Relaxed structures from a DFT study of Ru on Mo's site in free-standing monolayer 2H-MoSe2

They can include metastable forms and reference structures, such as a clean host or a free molecule. Learned potentials proposed many of the starting structures, and made any amorphous part.

A slab (Mo35RuSe72, charge +2), relaxed in HSE06:
108
Lattice="19.6876 0 0 -9.8438 17.05 0 0 0 19" pbc="T T F"
Se 3.288 1.896 7.844
Se 6.568 1.897 7.847
Se 9.846 1.896 7.847
Se 13.125 1.897 7.847
Se 16.404 1.896 7.843
Se -1.638 4.737 7.845
Se 1.642 4.738 7.845
Se 4.929 4.735 7.847
Se 8.207 4.736 7.847
Se 11.485 4.736 7.847
Se 14.764 4.735 7.847
Se -3.282 7.574 7.849
Se 0.002 7.577 7.849
Se 3.287 7.574 7.85
Se 6.568 7.575 7.847
Se 9.846 7.574 7.847
Se 13.124 7.575 7.847
Se -4.924 10.417 7.849
Se -1.64 10.417 7.849
Se 1.644 10.417 7.849
Se 4.928 10.417 7.849
Se 8.207 10.414 7.847
Se 11.485 10.414 7.847
Se -6.558 13.259 7.846
Se -3.279 13.26 7.848
Se 0.002 13.261 7.849
Se 3.283 13.26 7.849
Se 6.562 13.258 7.845
Se 9.846 13.254 7.844
Se -4.918 16.1 7.846
Se -1.639 16.105 7.849
Se 1.644 16.105 7.849
Se 4.922 16.1 7.845
Se 0.002 1.874 7.876
Se -8.218 16.111 7.875
Se 8.222 16.111 7.876
Ru 0.002 -0.001 9.5
Mo 3.281 -0.002 9.5
Mo 6.559 0.004 9.5
Mo 9.846 0.004 9.5
Mo 13.133 0.004 9.5
Mo 16.41 -0.001 9.5
Mo -1.638 2.839 9.5
Mo 1.642 2.84 9.5
Mo 4.924 2.84 9.5
Mo 8.206 2.842 9.5
Mo 11.486 2.842 9.5
Mo 14.768 2.84 9.5
Mo 0.002 5.677 9.5
Mo 3.285 5.674 9.5
Mo 6.566 5.681 9.5
Mo 9.846 5.682 9.5
Mo 13.126 5.681 9.5
Mo 16.407 5.674 9.5
Mo -1.64 8.52 9.5
Mo 1.645 8.52 9.5
Mo 4.929 8.521 9.5
Mo 8.207 8.522 9.5
Mo 11.485 8.522 9.5
Mo 14.763 8.521 9.5
Mo -3.283 11.366 9.5
Mo 0.002 11.365 9.5
Mo 3.287 11.365 9.5
Mo 6.572 11.368 9.5
Mo 9.847 11.365 9.5
Mo 13.119 11.368 9.5
Mo -8.202 14.209 9.5
Mo -4.923 14.209 9.5
Mo -1.641 14.21 9.5
Mo 1.645 14.21 9.5
Mo 4.928 14.209 9.5
Mo 8.205 14.207 9.5
Se 0.002 1.874 11.124
Se -8.218 16.111 11.125
Se 8.222 16.111 11.124
Se 3.288 1.896 11.157
Se 6.568 1.897 11.154
Se 9.846 1.896 11.154
Se 13.125 1.897 11.153
Se 16.404 1.896 11.157
Se -1.638 4.737 11.155
Se 1.642 4.738 11.155
Se 4.929 4.735 11.153
Se 8.207 4.736 11.153
Se 11.485 4.736 11.153
Se 14.764 4.735 11.153
Se -3.282 7.574 11.151
Se 0.002 7.577 11.152
Se 3.286 7.574 11.151
Se 6.568 7.575 11.154
Se 9.846 7.574 11.153
Se 13.124 7.575 11.154
Se -4.924 10.417 11.151
Se -1.64 10.417 11.151
Se 1.644 10.417 11.151
Se 4.928 10.417 11.151
Se 8.207 10.414 11.153
Se 11.485 10.414 11.154
Se -6.558 13.259 11.155
Se -3.279 13.26 11.152
Se 0.002 13.261 11.151
Se 3.283 13.26 11.152
Se 6.562 13.258 11.155
Se 9.846 13.254 11.157
Se -4.918 16.1 11.155
Se -1.639 16.105 11.151
Se 1.644 16.105 11.151
Se 4.922 16.1 11.155

A slab (Mo35RuSe72, charge +1, net moment 1 μB), relaxed in HSE06:
108
Lattice="19.6876 0 0 -9.8438 17.05 0 0 0 19" pbc="T T F"
Se 3.317 1.915 7.84
Se 6.581 1.9 7.849
Se 9.851 1.896 7.848
Se 13.124 1.892 7.847
Se 16.408 1.882 7.849
Se -1.63 4.714 7.848
Se 1.647 4.745 7.833
Se 4.936 4.75 7.849
Se 8.213 4.742 7.848
Se 11.489 4.738 7.849
Se 3.282 7.577 7.849
Se 6.568 7.583 7.848
Se 9.848 7.581 7.849
Se 13.125 7.577 7.848
Se -1.649 10.414 7.85
Se 1.631 10.412 7.85
Se 4.913 10.412 7.849
Se 8.201 10.42 7.848
Se 6.536 13.242 7.848
Se -6.576 13.281 7.848
Se -0.011 13.256 7.85
Se 3.263 13.25 7.848
Se 9.834 13.268 7.849
Se -4.911 16.104 7.833
Se -1.641 16.104 7.849
Se 1.63 16.099 7.849
Se 4.893 16.089 7.848
Se 8.144 16.069 7.839
Se 0.033 1.827 7.909
Se 14.769 4.728 7.851
Se -3.284 7.568 7.852
Se -0.003 7.569 7.853
Se -4.932 10.422 7.852
Se 11.479 10.426 7.851
Se -3.29 13.262 7.853
Se -8.245 16.164 7.909
Mo 3.341 0.037 9.5
Mo 6.565 0.002 9.5
Mo 9.842 0.002 9.5
Mo 13.113 -0.001 9.501
Mo 8.216 2.847 9.5
Mo 11.49 2.842 9.5
Mo 14.768 2.83 9.5
Mo 18.054 2.821 9.5
Mo 1.703 2.875 9.5
Mo 4.946 2.856 9.5
Mo -3.273 5.666 9.5
Mo 0.006 5.666 9.5
Mo 3.284 5.685 9.5
Mo 6.573 5.692 9.5
Mo 9.851 5.687 9.5
Mo 13.129 5.682 9.5
Mo -1.646 8.518 9.5
Mo 1.639 8.518 9.501
Mo 4.922 8.522 9.501
Mo 8.207 8.53 9.501
Mo 11.486 8.529 9.5
Mo 14.761 8.522 9.5
Mo -6.573 11.382 9.5
Mo -3.29 11.365 9.5
Mo -0.009 11.361 9.501
Mo 3.272 11.36 9.501
Mo 6.556 11.357 9.501
Mo 9.835 11.374 9.501
Mo -4.933 14.222 9.5
Mo -1.647 14.21 9.5
Mo 1.63 14.203 9.501
Mo 4.9 14.196 9.501
Mo 8.169 14.205 9.501
Mo 11.47 14.224 9.5
Mo 6.543 17.022 9.501
Ru 9.69 16.96 9.5
Se 0.033 1.827 11.091
Se 14.769 4.729 11.149
Se -3.284 7.568 11.149
Se -0.004 7.569 11.148
Se -4.932 10.422 11.149
Se 11.48 10.426 11.15
Se -3.291 13.262 11.148
Se -8.245 16.165 11.091
Se 3.317 1.915 11.16
Se 6.581 1.9 11.151
Se 9.851 1.897 11.152
Se 13.124 1.892 11.153
Se 16.408 1.882 11.152
Se -1.63 4.714 11.152
Se 1.647 4.745 11.167
Se 4.936 4.749 11.151
Se 8.213 4.741 11.152
Se 11.489 4.738 11.151
Se 3.282 7.577 11.152
Se 6.568 7.582 11.153
Se 9.848 7.581 11.152
Se 13.125 7.577 11.152
Se -1.65 10.414 11.151
Se 1.631 10.412 11.152
Se 4.913 10.412 11.153
Se 8.201 10.419 11.154
Se 6.536 13.243 11.154
Se -6.576 13.281 11.152
Se -0.011 13.257 11.152
Se 3.263 13.251 11.154
Se 9.834 13.268 11.152
Se -4.911 16.104 11.167
Se -1.641 16.104 11.152
Se 1.63 16.099 11.152
Se 4.893 16.089 11.154
Se 8.145 16.069 11.162

A slab (Mo35RuSe72, charge +1, net moment 1 μB), relaxed in HSE06:
108
Lattice="19.6876 0 0 -9.8438 17.05 0 0 0 19" pbc="T T F"
Se 3.277 1.884 7.849
Se 6.56 1.894 7.849
Se 9.833 1.899 7.849
Se 13.102 1.903 7.849
Se 16.366 1.918 7.84
Se -1.65 4.747 7.834
Se 1.627 4.715 7.85
Se 8.195 4.74 7.85
Se 11.471 4.744 7.849
Se 14.748 4.752 7.849
Se -3.285 7.579 7.85
Se 6.559 7.579 7.849
Se 9.837 7.583 7.849
Se 13.117 7.585 7.849
Se -4.916 10.414 7.849
Se 11.484 10.422 7.847
Se -6.538 13.243 7.847
Se -3.265 13.252 7.848
Se 0.008 13.258 7.85
Se 6.574 13.283 7.848
Se 9.851 13.271 7.847
Se -8.146 16.071 7.836
Se -4.894 16.091 7.848
Se -1.633 16.101 7.849
Se 1.638 16.106 7.849
Se 4.908 16.106 7.832
Se -0.036 1.826 7.908
Se 4.915 4.73 7.852
Se 0.001 7.57 7.854
Se 3.28 7.569 7.852
Se -1.634 10.414 7.85
Se 1.647 10.416 7.85
Se 4.929 10.424 7.851
Se 8.205 10.427 7.85
Se 3.288 13.264 7.852
Se 8.244 16.168 7.907
Mo 6.572 0 9.501
Mo 9.843 0.004 9.501
Mo 13.12 0.004 9.5
Mo 16.344 0.04 9.499
Mo 1.631 2.821 9.501
Mo 4.916 2.832 9.501
Mo 8.194 2.844 9.501
Mo 11.468 2.849 9.501
Mo 14.737 2.858 9.5
Mo 17.982 2.876 9.5
Mo -0.01 5.668 9.501
Mo 3.27 5.668 9.501
Mo 6.555 5.684 9.501
Mo 9.833 5.69 9.501
Mo 13.111 5.694 9.501
Mo 16.4 5.686 9.501
Mo -1.641 8.52 9.501
Mo 1.643 8.52 9.501
Mo 4.923 8.525 9.501
Mo 8.199 8.531 9.501
Mo 11.478 8.532 9.501
Mo 14.762 8.524 9.501
Mo -6.558 11.359 9.5
Mo -3.274 11.361 9.501
Mo 0.007 11.363 9.501
Mo 3.287 11.368 9.5
Mo 6.571 11.384 9.499
Mo 9.85 11.377 9.5
Mo -8.171 14.206 9.499
Mo -4.903 14.198 9.501
Mo -1.632 14.206 9.501
Mo 1.645 14.212 9.5
Mo 4.931 14.225 9.499
Mo 8.217 14.228 9.499
Ru -9.69 16.96 9.499
Mo -6.545 17.024 9.5
Se -0.037 1.825 11.091
Se 0.001 7.57 11.149
Se 4.929 10.425 11.149
Se 8.205 10.429 11.149
Se 3.289 13.265 11.148
Se 8.244 16.168 11.09
Se 3.276 1.883 11.153
Se 6.56 1.894 11.154
Se 9.834 1.899 11.153
Se 13.103 1.902 11.152
Se 16.366 1.917 11.159
Se -1.651 4.746 11.168
Se 1.626 4.715 11.152
Se 4.915 4.73 11.151
Se 8.195 4.74 11.153
Se 11.471 4.744 11.153
Se 14.748 4.751 11.152
Se -3.285 7.579 11.153
Se 3.28 7.569 11.15
Se 6.56 7.58 11.153
Se 9.837 7.584 11.152
Se 13.116 7.585 11.153
Se -4.916 10.414 11.153
Se -1.634 10.414 11.152
Se 1.647 10.416 11.152
Se 11.483 10.422 11.153
Se -6.539 13.244 11.153
Se -3.266 13.252 11.154
Se 0.009 13.259 11.152
Se 6.574 13.284 11.15
Se 9.851 13.271 11.151
Se -8.147 16.07 11.162
Se -4.895 16.091 11.154
Se -1.632 16.101 11.153
Se 1.639 16.106 11.152
Se 4.908 16.106 11.166

A slab (Mo35RuSe72), relaxed in HSE06:
108
Lattice="19.6876 0 0 -9.8438 17.05 0 0 0 19" pbc="T T F"
Se 3.36 1.943 7.83
Se 9.859 1.898 7.848
Se 13.128 1.89 7.847
Se -1.62 4.695 7.848
Se 1.657 4.739 7.828
Se 8.221 4.749 7.849
Se 11.496 4.741 7.85
Se 3.279 7.581 7.846
Se 6.57 7.593 7.848
Se 9.851 7.59 7.85
Se 13.128 7.582 7.848
Se -1.656 10.413 7.849
Se 1.622 10.409 7.849
Se 4.903 10.411 7.847
Se 8.198 10.428 7.847
Se 3.248 13.245 7.845
Se 6.516 13.231 7.847
Se -6.589 13.304 7.848
Se -0.02 13.254 7.849
Se 8.085 16.037 7.806
Se -4.912 16.12 7.828
Se -1.641 16.104 7.846
Se 1.622 16.095 7.847
Se 4.87 16.081 7.847
Se 0.068 1.778 7.945
Se 6.6 1.904 7.851
Se 16.417 1.871 7.853
Se 14.777 4.724 7.853
Se 4.946 4.768 7.851
Se -3.282 7.563 7.853
Se -0.004 7.559 7.856
Se -4.937 10.431 7.853
Se 11.477 10.44 7.853
Se -3.301 13.271 7.856
Se 9.827 13.286 7.853
Se -8.271 16.224 7.946
Mo 9.841 0 9.499
Mo 3.378 0.098 9.5
Mo -1.621 2.808 9.5
Mo 11.498 2.844 9.499
Mo 14.772 2.823 9.5
Mo 1.772 2.879 9.5
Mo 4.972 2.873 9.499
Mo 8.231 2.854 9.499
Mo -3.264 5.659 9.499
Mo 0.01 5.653 9.499
Mo 3.282 5.697 9.499
Mo 6.584 5.705 9.499
Mo 9.858 5.694 9.499
Mo 13.136 5.685 9.499
Mo -1.647 8.517 9.499
Mo 1.637 8.518 9.499
Mo 4.917 8.526 9.499
Mo 8.209 8.54 9.499
Mo 11.489 8.537 9.499
Mo 14.762 8.526 9.499
Mo -6.577 11.398 9.499
Mo -3.293 11.369 9.499
Mo -0.017 11.359 9.499
Mo 3.261 11.357 9.5
Mo 6.544 11.351 9.5
Mo 9.828 11.386 9.5
Mo -8.224 14.245 9.5
Mo -4.944 14.237 9.499
Mo -1.65 14.213 9.499
Mo 1.62 14.199 9.5
Mo 4.88 14.187 9.5
Mo 8.14 14.203 9.5
Ru 9.568 16.893 9.5
Mo -3.27 17.048 9.499
Mo 3.257 17.046 9.5
Mo 6.524 17.001 9.5
Se 0.069 1.778 11.055
Se 6.6 1.904 11.148
Se 16.417 1.871 11.146
Se 8.221 4.749 11.15
Se 11.496 4.741 11.149
Se 14.776 4.724 11.146
Se 4.946 4.768 11.148
Se -3.282 7.563 11.146
Se -0.004 7.56 11.143
Se 9.852 7.59 11.149
Se 13.128 7.582 11.15
Se -4.937 10.43 11.146
Se -1.656 10.413 11.15
Se 11.477 10.439 11.145
Se -3.301 13.271 11.143
Se 9.827 13.286 11.146
Se -8.271 16.224 11.053
Se 3.361 1.943 11.169
Se 9.859 1.898 11.15
Se 13.128 1.89 11.152
Se -1.62 4.696 11.151
Se 1.657 4.739 11.171
Se 3.279 7.58 11.152
Se 6.57 7.593 11.15
Se 1.622 10.409 11.15
Se 4.903 10.41 11.152
Se 8.198 10.428 11.152
Se 3.248 13.245 11.155
Se 6.516 13.231 11.152
Se -6.588 13.304 11.151
Se -0.02 13.254 11.15
Se 8.085 16.037 11.194
Se -4.912 16.12 11.171
Se -1.641 16.104 11.153
Se 1.621 16.095 11.152
Se 4.87 16.081 11.153

A slab (Mo35RuSe72), relaxed in HSE06:
108
Lattice="19.6876 0 0 -9.8438 17.05 0 0 0 19" pbc="T T F"
Se 6.557 1.889 7.846
Se 9.827 1.897 7.848
Se 16.325 1.941 7.831
Se -1.66 4.738 7.828
Se 1.617 4.694 7.848
Se 8.189 4.74 7.85
Se 11.465 4.748 7.849
Se -3.282 7.579 7.846
Se 6.557 7.581 7.849
Se 9.833 7.589 7.85
Se 13.115 7.592 7.848
Se -4.906 10.41 7.847
Se -1.625 10.408 7.848
Se 1.653 10.412 7.849
Se 11.487 10.427 7.847
Se -6.519 13.231 7.847
Se -3.251 13.244 7.844
Se 0.017 13.253 7.848
Se 6.586 13.303 7.849
Se -8.089 16.037 7.805
Se -4.874 16.08 7.847
Se -1.624 16.094 7.847
Se 1.639 16.103 7.846
Se 4.91 16.118 7.829
Se -0.071 1.777 7.945
Se 3.268 1.87 7.853
Se 13.085 1.902 7.851
Se 4.908 4.723 7.853
Se 14.739 4.766 7.851
Se 0.001 7.558 7.856
Se 3.279 7.562 7.853
Se 4.934 10.429 7.853
Se 8.208 10.438 7.853
Se 3.298 13.269 7.856
Se 9.858 13.285 7.854
Se 8.269 16.222 7.945
Mo 9.845 -0.001 9.499
Mo 16.308 0.097 9.5
Mo 1.619 2.807 9.5
Mo 4.913 2.822 9.499
Mo 8.187 2.842 9.499
Mo 11.454 2.852 9.499
Mo 14.713 2.872 9.5
Mo 17.913 2.878 9.5
Mo -3.285 5.695 9.499
Mo -0.013 5.652 9.5
Mo 3.261 5.658 9.499
Mo 6.549 5.684 9.499
Mo 9.827 5.693 9.499
Mo 13.101 5.704 9.499
Mo -4.92 8.525 9.499
Mo -1.64 8.517 9.499
Mo 1.644 8.516 9.499
Mo 4.923 8.524 9.499
Mo 8.196 8.536 9.499
Mo 11.476 8.539 9.499
Mo -6.546 11.35 9.499
Mo -3.264 11.356 9.499
Mo 0.014 11.358 9.499
Mo 3.291 11.368 9.499
Mo 6.574 11.396 9.5
Mo 9.857 11.385 9.5
Mo -8.142 14.203 9.5
Mo -4.883 14.186 9.499
Mo -1.623 14.198 9.499
Mo 1.648 14.212 9.499
Mo 4.942 14.235 9.5
Mo 8.222 14.245 9.5
Ru -9.57 16.891 9.5
Mo -6.527 17 9.5
Mo -3.26 17.044 9.499
Mo 3.269 17.047 9.5
Se -0.071 1.778 11.055
Se 3.268 1.87 11.146
Se 9.826 1.897 11.15
Se 13.085 1.902 11.148
Se 4.909 4.723 11.146
Se 8.189 4.74 11.149
Se 11.464 4.748 11.149
Se 14.739 4.766 11.148
Se 0.001 7.559 11.143
Se 3.279 7.562 11.146
Se 9.834 7.588 11.149
Se 13.115 7.592 11.15
Se -1.625 10.408 11.15
Se 1.653 10.412 11.15
Se 4.934 10.429 11.146
Se 8.208 10.438 11.146
Se 3.298 13.269 11.143
Se 9.858 13.285 11.146
Se 8.269 16.222 11.055
Se 6.557 1.889 11.152
Se 16.324 1.942 11.169
Se -1.66 4.738 11.171
Se 1.617 4.694 11.151
Se -3.282 7.579 11.152
Se 6.557 7.581 11.15
Se -4.906 10.409 11.151
Se 11.487 10.427 11.152
Se -6.518 13.231 11.152
Se -3.251 13.243 11.154
Se 0.017 13.253 11.15
Se 6.586 13.303 11.151
Se -8.088 16.037 11.195
Se -4.873 16.08 11.152
Se -1.624 16.094 11.151
Se 1.638 16.103 11.152
Se 4.91 16.118 11.171

A slab (Mo35RuSe72, charge -1, net moment 1 μB), relaxed in HSE06:
108
Lattice="19.6876 0 0 -9.8438 17.05 0 0 0 19" pbc="T T F"
Se 3.321 1.919 7.847
Se -1.627 4.76 7.82
Se 1.64 4.753 7.828
Se 3.278 7.583 7.849
Se -1.647 10.423 7.849
Se 1.629 10.418 7.85
Se 4.907 10.41 7.849
Se 3.256 13.246 7.845
Se -6.568 13.283 7.846
Se -0.01 13.257 7.85
Se 8.093 16.03 7.802
Se -4.892 16.098 7.822
Se -1.633 16.101 7.849
Se 1.629 16.096 7.85
Se 4.879 16.079 7.847
Se 6.582 1.895 7.856
Se 9.854 1.895 7.852
Se 13.133 1.891 7.851
Se 16.425 1.869 7.868
Se 8.211 4.74 7.854
Se 11.495 4.737 7.855
Se 14.781 4.732 7.858
Se 4.928 4.754 7.856
Se -3.282 7.586 7.853
Se -0.001 7.584 7.858
Se 6.565 7.583 7.852
Se 9.849 7.581 7.853
Se 13.129 7.58 7.852
Se -4.927 10.43 7.852
Se 8.2 10.419 7.85
Se 11.484 10.429 7.857
Se 6.528 13.232 7.852
Se -3.286 13.265 7.857
Se 9.841 13.268 7.854
Se -8.243 16.181 7.935
Se 0.019 1.766 7.971
Mo 3.398 0.039 9.501
Mo 8.22 2.844 9.502
Mo 11.495 2.839 9.502
Mo 14.771 2.831 9.501
Mo -1.649 2.924 9.501
Mo 1.721 2.905 9.501
Mo 4.951 2.86 9.502
Mo -3.263 5.693 9.502
Mo 0.002 5.685 9.502
Mo 3.271 5.7 9.502
Mo 6.572 5.694 9.502
Mo 9.852 5.686 9.502
Mo 13.135 5.686 9.502
Mo -4.925 8.534 9.502
Mo -1.645 8.536 9.502
Mo 1.641 8.532 9.502
Mo 4.917 8.524 9.502
Mo 8.206 8.529 9.501
Mo 11.489 8.529 9.502
Mo 6.547 11.347 9.501
Mo -6.562 11.386 9.501
Mo -3.284 11.369 9.502
Mo -0.009 11.366 9.502
Mo 3.267 11.36 9.501
Mo 9.834 11.372 9.501
Mo -8.2 14.209 9.5
Mo -4.926 14.222 9.502
Mo -1.639 14.21 9.502
Mo 1.628 14.2 9.501
Mo 4.884 14.188 9.5
Mo 8.163 14.185 9.5
Ru 9.624 16.827 9.5
Mo -3.266 17.037 9.502
Mo 0.001 17.048 9.502
Mo 3.264 17.043 9.501
Mo 6.525 16.985 9.5
Se 0.018 1.766 11.03
Se 6.582 1.895 11.148
Se 16.425 1.868 11.133
Se 11.495 4.737 11.149
Se 14.781 4.731 11.144
Se 4.928 4.754 11.148
Se -0.001 7.583 11.146
Se 9.849 7.581 11.15
Se 11.483 10.429 11.146
Se 6.528 13.232 11.148
Se -3.286 13.265 11.147
Se 9.84 13.269 11.147
Se -8.244 16.18 11.066
Se 3.321 1.919 11.156
Se 9.854 1.895 11.152
Se 13.134 1.891 11.152
Se 8.211 4.74 11.15
Se -1.627 4.76 11.182
Se 1.64 4.752 11.175
Se -3.283 7.585 11.15
Se 3.278 7.583 11.154
Se 6.565 7.583 11.151
Se 13.129 7.58 11.151
Se -4.927 10.43 11.151
Se -1.647 10.423 11.154
Se 1.63 10.419 11.154
Se 4.908 10.41 11.153
Se 8.2 10.42 11.152
Se 3.257 13.246 11.156
Se -6.569 13.283 11.156
Se -0.009 13.258 11.154
Se 8.093 16.03 11.198
Se -4.893 16.099 11.181
Se -1.633 16.101 11.155
Se 1.63 16.096 11.153
Se 4.879 16.079 11.153

A slab (Mo35RuSe72, charge +2), relaxed in rev-vdW-DF2:
108
Lattice="19.8217 0 0 -9.9108 17.1661 0 0 0 19" pbc="T T F"
Se 3.311 1.912 7.821
Se 6.611 1.913 7.824
Se 9.911 1.912 7.823
Se 13.21 1.913 7.823
Se 16.511 1.912 7.82
Se -1.652 4.769 7.824
Se 1.652 4.77 7.824
Se 4.962 4.77 7.824
Se 8.261 4.77 7.824
Se 11.56 4.77 7.824
Se 14.86 4.77 7.824
Se -3.307 7.626 7.828
Se 0 7.628 7.828
Se 3.307 7.626 7.828
Se 6.611 7.627 7.824
Se 9.911 7.627 7.824
Se 13.211 7.628 7.824
Se -4.96 10.489 7.827
Se -1.653 10.489 7.827
Se 1.654 10.489 7.827
Se 4.961 10.489 7.827
Se 8.261 10.484 7.824
Se 11.56 10.484 7.824
Se 9.911 13.343 7.819
Se -6.606 13.35 7.823
Se -3.304 13.352 7.826
Se 0.001 13.354 7.827
Se 3.306 13.353 7.826
Se 6.607 13.352 7.823
Se -4.953 16.212 7.823
Se -1.653 16.218 7.827
Se 1.653 16.218 7.826
Se 4.955 16.213 7.822
Se 0.001 1.891 7.853
Se -8.273 16.221 7.853
Se 8.274 16.222 7.853
Ru 0.001 0.001 9.5
Mo 3.305 0.005 9.501
Mo 6.601 0.008 9.501
Mo 9.911 0.008 9.5
Mo 13.221 0.008 9.499
Mo 16.518 0.006 9.5
Mo 1.656 2.859 9.501
Mo 4.958 2.863 9.501
Mo 8.26 2.864 9.5
Mo 11.561 2.864 9.5
Mo 14.864 2.863 9.5
Mo 18.166 2.858 9.501
Mo 0 5.715 9.502
Mo 3.307 5.712 9.501
Mo 6.61 5.722 9.501
Mo 9.911 5.722 9.5
Mo 13.211 5.722 9.5
Mo 16.514 5.713 9.501
Mo -1.654 8.578 9.501
Mo 1.654 8.579 9.501
Mo 4.962 8.58 9.501
Mo 8.261 8.581 9.5
Mo 11.561 8.581 9.5
Mo 14.86 8.58 9.5
Mo -3.308 11.444 9.5
Mo 0 11.444 9.5
Mo 3.309 11.445 9.5
Mo 6.617 11.446 9.5
Mo 9.911 11.442 9.5
Mo 13.205 11.445 9.5
Mo -4.961 14.309 9.5
Mo -1.654 14.309 9.5
Mo 1.655 14.31 9.499
Mo 4.963 14.31 9.499
Mo 8.265 14.303 9.5
Mo 11.558 14.303 9.5
Se 0 1.89 11.149
Se -8.273 16.221 11.148
Se 8.275 16.222 11.147
Se 3.312 1.912 11.181
Se 6.612 1.912 11.177
Se 9.911 1.911 11.176
Se 13.21 1.912 11.176
Se 16.51 1.912 11.18
Se -1.653 4.769 11.178
Se 1.652 4.769 11.179
Se 4.962 4.77 11.178
Se 8.262 4.77 11.177
Se 11.56 4.77 11.176
Se 14.859 4.77 11.177
Se -3.308 7.626 11.174
Se 0 7.628 11.175
Se 3.307 7.626 11.174
Se 6.611 7.628 11.177
Se 9.911 7.627 11.176
Se 13.211 7.628 11.177
Se -4.96 10.489 11.173
Se -1.653 10.49 11.173
Se 1.654 10.49 11.173
Se 4.961 10.49 11.173
Se 8.261 10.485 11.176
Se 11.56 10.484 11.176
Se 9.911 13.343 11.18
Se -6.606 13.351 11.177
Se -3.304 13.352 11.174
Se 0.001 13.354 11.173
Se 3.306 13.353 11.173
Se 6.607 13.352 11.177
Se -4.953 16.212 11.178
Se -1.652 16.217 11.173
Se 1.653 16.218 11.172
Se 4.955 16.213 11.177

A slab (Mo35RuSe72, charge +1, net moment 1 μB), relaxed in rev-vdW-DF2:
108
Lattice="19.8217 0 0 -9.9108 17.1661 0 0 0 19" pbc="T T F"
Se 3.303 1.898 7.826
Se 6.608 1.907 7.824
Se 9.905 1.91 7.825
Se 13.197 1.913 7.826
Se 16.482 1.928 7.815
Se 1.641 4.748 7.825
Se -1.658 4.774 7.811
Se 4.954 4.762 7.827
Se 8.255 4.77 7.826
Se 11.554 4.773 7.825
Se 14.853 4.78 7.826
Se -3.306 7.628 7.826
Se 0.002 7.621 7.829
Se 3.306 7.62 7.829
Se 6.608 7.629 7.825
Se 9.907 7.632 7.826
Se 13.209 7.633 7.825
Se -4.95 10.485 7.826
Se -1.645 10.485 7.826
Se 1.659 10.486 7.827
Se 4.965 10.494 7.829
Se 8.263 10.495 7.828
Se 11.564 10.49 7.824
Se -6.587 13.337 7.824
Se -3.291 13.344 7.825
Se 0.008 13.349 7.826
Se 3.312 13.354 7.83
Se 6.619 13.371 7.826
Se 9.919 13.357 7.826
Se -8.214 16.187 7.819
Se -4.933 16.202 7.824
Se -1.644 16.211 7.826
Se 1.652 16.215 7.826
Se 4.947 16.214 7.811
Se -0.032 1.85 7.881
Se 8.292 16.269 7.881
Mo 6.615 0.001 9.5
Mo 9.912 0.003 9.5
Mo 13.215 0.002 9.5
Mo 16.46 0.042 9.501
Mo 1.648 2.842 9.5
Mo 4.954 2.852 9.5
Mo 8.254 2.862 9.5
Mo 11.551 2.866 9.5
Mo 14.843 2.874 9.5
Mo 18.104 2.89 9.5
Mo -3.305 5.721 9.499
Mo -0.007 5.706 9.5
Mo 3.297 5.705 9.5
Mo 6.604 5.721 9.5
Mo 9.905 5.725 9.5
Mo 13.204 5.73 9.5
Mo -1.652 8.578 9.499
Mo 1.656 8.577 9.5
Mo 4.96 8.58 9.5
Mo 8.258 8.586 9.5
Mo 11.559 8.587 9.5
Mo 14.864 8.581 9.499
Mo -6.605 11.437 9.5
Mo -3.298 11.439 9.499
Mo 0.007 11.44 9.499
Mo 3.311 11.444 9.5
Mo 9.918 11.45 9.5
Mo 6.618 11.458 9.5
Mo -8.234 14.302 9.5
Mo -4.941 14.297 9.5
Mo -1.645 14.303 9.499
Mo 1.657 14.308 9.5
Mo 4.966 14.319 9.5
Mo 8.274 14.318 9.501
Ru -9.776 17.088 9.501
Mo -6.592 17.146 9.5
Se -0.032 1.851 11.119
Se 8.292 16.269 11.12
Se 3.303 1.898 11.174
Se 6.608 1.907 11.175
Se 9.905 1.91 11.174
Se 13.197 1.913 11.174
Se 16.482 1.928 11.185
Se 1.641 4.748 11.174
Se -1.658 4.775 11.188
Se 4.954 4.762 11.172
Se 8.255 4.77 11.174
Se 11.554 4.773 11.174
Se 14.853 4.781 11.173
Se -3.306 7.628 11.173
Se 0.002 7.622 11.169
Se 3.305 7.62 11.171
Se 6.608 7.629 11.175
Se 9.908 7.632 11.174
Se 13.209 7.633 11.174
Se -4.95 10.485 11.173
Se -1.645 10.485 11.172
Se 1.659 10.486 11.172
Se 4.964 10.494 11.171
Se 8.263 10.495 11.173
Se 11.564 10.49 11.176
Se -6.587 13.337 11.176
Se -3.29 13.344 11.174
Se 0.008 13.349 11.173
Se 3.311 13.354 11.17
Se 6.619 13.371 11.175
Se 9.919 13.356 11.175
Se -8.213 16.187 11.182
Se -4.933 16.202 11.176
Se -1.644 16.211 11.173
Se 1.652 16.215 11.173
Se 4.947 16.215 11.189
